Relaxed structures from a DFT study of Co(tmeda) adsorbed on Co(0001)

They can include metastable forms and reference structures, such as a clean host or a free molecule. Learned potentials proposed many of the starting structures, and made any amorphous part.

A slab (C6Co65H16N2, net moment 105.6 μB), relaxed in rev-vdW-DF2 with the first 32 atoms held:
89
Lattice="9.913 0 0 -4.9565 8.5849 0 0 0 25" pbc="T T F"
Co 0 1.431 6
Co 2.478 1.431 6
Co 4.957 1.431 6
Co 7.435 1.431 6
Co -1.239 3.577 6
Co 1.239 3.577 6
Co 3.717 3.577 6
Co 6.196 3.577 6
Co -2.478 5.723 6
Co 0 5.723 6
Co 2.478 5.723 6
Co 4.957 5.723 6
Co -3.717 7.87 6
Co -1.239 7.87 6
Co 1.239 7.87 6
Co 3.717 7.87 6
Co 1.239 0.715 8.001
Co 3.717 0.715 8.001
Co 6.196 0.715 8.001
Co 8.674 0.715 8.001
Co 0 2.862 8.001
Co 2.478 2.862 8.001
Co 4.957 2.862 8.001
Co 7.435 2.862 8.001
Co -1.239 5.008 8.001
Co 1.239 5.008 8.001
Co 3.717 5.008 8.001
Co 6.196 5.008 8.001
Co -2.478 7.154 8.001
Co 0 7.154 8.001
Co 2.478 7.154 8.001
Co 4.957 7.154 8.001
Co 2.488 1.431 10.031
Co 4.964 1.427 10.042
Co 7.441 1.434 10.032
Co -1.239 3.568 10.03
Co 1.249 3.567 10.029
Co 3.727 3.573 10.047
Co -2.471 5.721 10.038
Co 0.007 5.718 10.031
Co 2.487 5.72 10.034
Co 4.964 5.718 10.044
Co -3.712 7.864 10.032
Co -1.232 7.867 10.037
Co 1.247 7.868 10.034
Co 3.73 7.868 10.031
Co 0.006 1.429 10.07
Co 6.202 3.573 10.05
Co 1.289 0.689 12.024
Co 3.729 0.707 11.985
Co 6.197 0.709 11.979
Co 8.643 0.69 12.023
Co 0.007 2.9 12.017
Co 2.479 2.853 11.991
Co 4.962 2.856 11.992
Co 7.446 2.854 12.002
Co -1.236 5.01 11.969
Co 1.248 5.011 11.963
Co 3.718 5.007 11.982
Co 6.205 5.006 11.986
Co -2.464 7.148 11.98
Co 0.008 7.15 11.979
Co 2.478 7.147 11.969
Co 4.963 7.158 11.986
Co 0.036 1.388 13.791
H 4.412 6.795 14.444
H 0.413 4.66 14.462
H 2.356 3.369 14.62
H 2.535 8.156 14.712
H -3.922 7.238 15.14
H -1.119 4.13 15.189
C -0.03 4.162 15.336
C 4.906 7.259 15.312
N 0.502 2.79 15.448
N 9.401 0.068 15.456
H 2.417 1.85 15.533
C 1.978 2.856 15.517
C 7.928 0.07 15.588
H 7.536 1.095 15.61
H 0.21 4.746 16.248
H 4.658 6.672 16.22
H 2.297 3.416 16.42
H 2.667 8.12 16.512
H 1.198 0.405 16.611
C 0.129 0.663 16.647
C -0.052 2.166 16.668
H -1.121 2.419 16.715
H 9.627 0.217 17.575
H 0.425 2.595 17.573

A slab (C6Co65H16N2, net moment 105.5 μB), relaxed in rev-vdW-DF2 with the first 32 atoms held:
89
Lattice="9.913 0 0 -4.9565 8.5849 0 0 0 25" pbc="T T F"
Co 0 1.431 6
Co 2.478 1.431 6
Co 4.957 1.431 6
Co 7.435 1.431 6
Co -1.239 3.577 6
Co 1.239 3.577 6
Co 3.717 3.577 6
Co 6.196 3.577 6
Co -2.478 5.723 6
Co 0 5.723 6
Co 2.478 5.723 6
Co 4.957 5.723 6
Co -3.717 7.87 6
Co -1.239 7.87 6
Co 1.239 7.87 6
Co 3.717 7.87 6
Co 1.239 0.715 8.001
Co 3.717 0.715 8.001
Co 6.196 0.715 8.001
Co 8.674 0.715 8.001
Co 0 2.862 8.001
Co 2.478 2.862 8.001
Co 4.957 2.862 8.001
Co 7.435 2.862 8.001
Co -1.239 5.008 8.001
Co 1.239 5.008 8.001
Co 3.717 5.008 8.001
Co 6.196 5.008 8.001
Co -2.478 7.154 8.001
Co 0 7.154 8.001
Co 2.478 7.154 8.001
Co 4.957 7.154 8.001
Co 0.009 1.428 10.038
Co 2.489 1.425 10.032
Co 4.959 1.429 10.031
Co 7.442 1.43 10.032
Co -1.231 3.573 10.041
Co 1.245 3.577 10.032
Co 6.203 3.58 10.032
Co 0.006 5.719 10.046
Co 2.482 5.714 10.028
Co 4.971 5.715 10.029
Co -3.709 7.867 10.04
Co -1.232 7.864 10.044
Co 1.246 7.866 10.033
Co 3.727 7.864 10.031
Co 3.726 3.575 10.069
Co -2.47 5.719 10.05
Co 1.235 0.71 11.982
Co 3.72 0.718 11.985
Co 6.206 0.71 11.967
Co 8.676 0.712 11.979
Co 2.439 2.832 12.025
Co 4.993 2.84 12.022
Co -0.003 2.854 11.983
Co 7.442 2.857 11.976
Co -1.234 5.002 11.991
Co 1.25 4.998 11.991
Co 3.721 5.05 12.013
Co 6.193 5.002 12.002
Co -2.476 7.152 11.988
Co 0.01 7.151 11.982
Co 2.479 7.159 11.963
Co 4.964 7.158 11.971
Co 3.673 3.567 13.791
H 4.611 0.475 14.436
H 2.853 6.762 14.466
H 6.34 2.028 14.67
H 1.123 5.221 14.66
H 4.467 6.457 15.146
H 3.012 0.744 15.174
C 4.092 0.885 15.317
C 3.39 6.334 15.325
N 4.402 2.322 15.446
N 3.057 4.902 15.448
C 1.588 4.767 15.549
C 5.867 2.485 15.551
H 6.145 3.547 15.557
H 1.288 3.711 15.573
H 4.426 0.334 16.22
H 3.094 6.88 16.245
H 6.246 1.996 16.472
H 1.215 5.281 16.459
H 2.693 2.464 16.645
C 3.724 2.85 16.649
C 3.72 4.364 16.654
H 4.752 4.747 16.664
H 4.213 2.467 17.569
H 3.223 4.741 17.571

A slab (C6Co65H16N2, net moment 105.5 μB), relaxed in rev-vdW-DF2 with the first 32 atoms held:
89
Lattice="9.913 0 0 -4.9565 8.5849 0 0 0 25" pbc="T T F"
Co 0 1.431 6
Co 2.478 1.431 6
Co 4.957 1.431 6
Co 7.435 1.431 6
Co -1.239 3.577 6
Co 1.239 3.577 6
Co 3.717 3.577 6
Co 6.196 3.577 6
Co -2.478 5.723 6
Co 0 5.723 6
Co 2.478 5.723 6
Co 4.957 5.723 6
Co -3.717 7.87 6
Co -1.239 7.87 6
Co 1.239 7.87 6
Co 3.717 7.87 6
Co 1.239 0.715 8.001
Co 3.717 0.715 8.001
Co 6.196 0.715 8.001
Co 8.674 0.715 8.001
Co 0 2.862 8.001
Co 2.478 2.862 8.001
Co 4.957 2.862 8.001
Co 7.435 2.862 8.001
Co -1.239 5.008 8.001
Co 1.239 5.008 8.001
Co 3.717 5.008 8.001
Co 6.196 5.008 8.001
Co -2.478 7.154 8.001
Co 0 7.154 8.001
Co 2.478 7.154 8.001
Co 4.957 7.154 8.001
Co 0.009 1.427 10.041
Co 2.485 1.431 10.032
Co 7.443 1.435 10.031
Co 1.245 3.573 10.047
Co 3.722 3.568 10.028
Co 6.21 3.569 10.029
Co -2.469 5.721 10.039
Co 0.007 5.718 10.044
Co 2.485 5.72 10.033
Co 4.966 5.718 10.03
Co -3.708 7.867 10.038
Co -1.228 7.865 10.033
Co 1.242 7.867 10.03
Co 3.725 7.869 10.032
Co 4.965 1.429 10.069
Co -1.23 3.573 10.05
Co 1.238 0.708 11.984
Co 3.681 0.688 12.028
Co 6.236 0.692 12.02
Co 8.683 0.711 11.977
Co 0.005 2.856 11.991
Co 2.489 2.853 11.991
Co 4.961 2.903 12.013
Co 7.433 2.856 12.002
Co -1.237 5.006 11.987
Co 1.25 5.006 11.982
Co 3.719 5.013 11.962
Co 6.204 5.012 11.969
Co -2.481 7.149 11.982
Co 2.49 7.148 11.967
Co 0.003 7.157 11.985
Co 4.959 7.151 11.978
Co 4.932 1.412 13.791
H 0.787 6.869 14.442
H 4.303 4.65 14.462
H 2.479 3.203 14.648
H 2.576 8.353 14.679
H 5.888 4.248 15.155
H -0.806 7.208 15.163
C 4.804 4.19 15.326
C 0.278 7.302 15.317
N 5.604 0.14 15.449
N 4.387 2.78 15.447
C 2.912 2.728 15.541
C 7.075 0.241 15.56
H 7.397 1.29 15.573
H 2.555 1.69 15.57
H 4.536 4.753 16.244
H 0.579 6.737 16.223
H 2.564 3.266 16.447
H 2.471 8.316 16.48
H 3.895 0.358 16.636
C 4.943 0.694 16.649
C 5.012 2.207 16.658
H 6.06 2.54 16.679
H 5.407 0.287 17.57
H 4.524 2.605 17.571

A slab (C6Co65H16N2, net moment 105.6 μB), relaxed in rev-vdW-DF2 with the first 32 atoms held:
89
Lattice="9.913 0 0 -4.9565 8.5849 0 0 0 25" pbc="T T F"
Co 0 1.431 6
Co 2.478 1.431 6
Co 4.957 1.431 6
Co 7.435 1.431 6
Co -1.239 3.577 6
Co 1.239 3.577 6
Co 3.717 3.577 6
Co 6.196 3.577 6
Co -2.478 5.723 6
Co 0 5.723 6
Co 2.478 5.723 6
Co 4.957 5.723 6
Co -3.717 7.87 6
Co -1.239 7.87 6
Co 1.239 7.87 6
Co 3.717 7.87 6
Co 1.239 0.715 8.001
Co 3.717 0.715 8.001
Co 6.196 0.715 8.001
Co 8.674 0.715 8.001
Co 0 2.862 8.001
Co 2.478 2.862 8.001
Co 4.957 2.862 8.001
Co 7.435 2.862 8.001
Co -1.239 5.008 8.001
Co 1.239 5.008 8.001
Co 3.717 5.008 8.001
Co 6.196 5.008 8.001
Co -2.478 7.154 8.001
Co 0 7.154 8.001
Co 2.478 7.154 8.001
Co 4.957 7.154 8.001
Co 0.013 1.43 10.031
Co 2.482 1.423 10.032
Co 4.962 1.427 10.038
Co 7.442 1.429 10.032
Co -1.232 3.581 10.032
Co 3.725 3.576 10.032
Co 6.201 3.573 10.04
Co -0.001 5.717 10.029
Co 2.487 5.714 10.029
Co 4.964 5.719 10.046
Co -3.711 7.864 10.046
Co -1.233 7.867 10.041
Co 1.243 7.865 10.032
Co 3.725 7.866 10.033
Co 1.244 3.574 10.069
Co -2.473 5.72 10.051
Co 1.246 0.719 11.988
Co 3.729 0.71 11.986
Co 6.203 0.713 11.98
Co 8.673 0.712 11.964
Co -0.027 2.84 12.022
Co 2.524 2.833 12.026
Co 4.968 2.854 11.982
Co 7.436 2.858 11.974
Co -1.228 5.004 12
Co 3.716 4.997 11.989
Co 6.198 5.002 11.991
Co 1.244 5.052 12.016
Co -2.472 7.153 11.991
Co 0.002 7.159 11.976
Co 2.485 7.158 11.962
Co 4.956 7.151 11.982
Co 1.3 3.584 13.794
H -0.064 0.648 14.462
H 2.552 6.635 14.463
H 8.347 2.421 14.651
H 4.042 4.861 14.696
H 0.903 6.572 15.132
H 1.55 0.711 15.207
C 0.497 0.996 15.342
C 1.95 6.297 15.32
N 0.383 2.463 15.452
C -1.048 2.826 15.531
H -1.179 3.916 15.516
N 2.071 4.833 15.457
H 3.645 3.398 15.613
C 3.504 4.487 15.58
H 2.315 6.803 16.239
H 0.09 0.505 16.25
H 8.412 2.409 16.454
H 3.934 4.946 16.494
H 0.351 4.929 16.643
H 2.074 2.383 16.682
C 1.106 2.906 16.663
C 1.319 4.406 16.655
H 0.552 2.606 17.576
H 1.849 4.719 17.578

A slab (C6Co65H16N2, net moment 105.5 μB), relaxed in rev-vdW-DF2 with the first 32 atoms held:
89
Lattice="9.913 0 0 -4.9565 8.5849 0 0 0 25" pbc="T T F"
Co 0 1.431 6
Co 2.478 1.431 6
Co 4.957 1.431 6
Co 7.435 1.431 6
Co -1.239 3.577 6
Co 1.239 3.577 6
Co 3.717 3.577 6
Co 6.196 3.577 6
Co -2.478 5.723 6
Co 0 5.723 6
Co 2.478 5.723 6
Co 4.957 5.723 6
Co -3.717 7.87 6
Co -1.239 7.87 6
Co 1.239 7.87 6
Co 3.717 7.87 6
Co 1.239 0.715 8.001
Co 3.717 0.715 8.001
Co 6.196 0.715 8.001
Co 8.674 0.715 8.001
Co 0 2.862 8.001
Co 2.478 2.862 8.001
Co 4.957 2.862 8.001
Co 7.435 2.862 8.001
Co -1.239 5.008 8.001
Co 1.239 5.008 8.001
Co 3.717 5.008 8.001
Co 6.196 5.008 8.001
Co -2.478 7.154 8.001
Co 0 7.154 8.001
Co 2.478 7.154 8.001
Co 4.957 7.154 8.001
Co 0.01 1.432 10.028
Co 4.96 1.43 10.03
Co 7.441 1.427 10.033
Co -1.233 3.574 10.047
Co 1.242 3.572 10.033
Co 3.726 3.57 10.033
Co 6.204 3.573 10.044
Co 0.008 5.718 10.042
Co 2.485 5.717 10.038
Co 4.963 5.717 10.038
Co -3.703 7.862 10.029
Co -1.238 7.86 10.031
Co 1.244 7.864 10.033
Co 3.726 7.864 10.03
Co 2.484 1.425 10.069
Co -2.47 5.718 10.05
Co 1.207 0.692 12.014
Co 3.759 0.692 12.02
Co 6.207 0.709 11.968
Co 8.671 0.712 11.963
Co 0.012 2.857 11.992
Co 2.483 2.907 12.028
Co 4.955 2.857 11.985
Co 7.441 2.854 11.982
Co -1.231 5.007 11.992
Co 1.245 5.013 11.985
Co 3.72 5.013 11.98
Co 6.198 5.007 11.986
Co 0.009 7.149 11.978
Co 4.958 7.146 11.968
Co -2.473 7.159 12.002
Co 2.483 7.154 11.978
Co 2.494 1.46 13.791
H 5.567 2.458 14.439
H 9.346 0.243 14.458
H -0.339 2.563 14.645
H 5.276 0.154 14.682
H 4.425 3.622 15.156
H -4.33 7.716 15.16
C 0.087 0.074 15.325
C 4.928 2.658 15.313
N 1.047 1.188 15.447
N 3.927 1.582 15.449
C 0.294 2.457 15.539
C 4.633 0.288 15.563
H 0.975 3.317 15.566
H -1.035 8.037 15.579
H 5.567 2.71 16.219
H 4.422 8.581 16.241
H -0.347 2.461 16.444
H 5.253 0.268 16.483
C 3.104 1.845 16.648
H 2.823 2.909 16.631
C 1.866 0.973 16.659
H -2.806 8.495 16.683
H 1.267 1.171 17.571
H 3.697 1.676 17.57
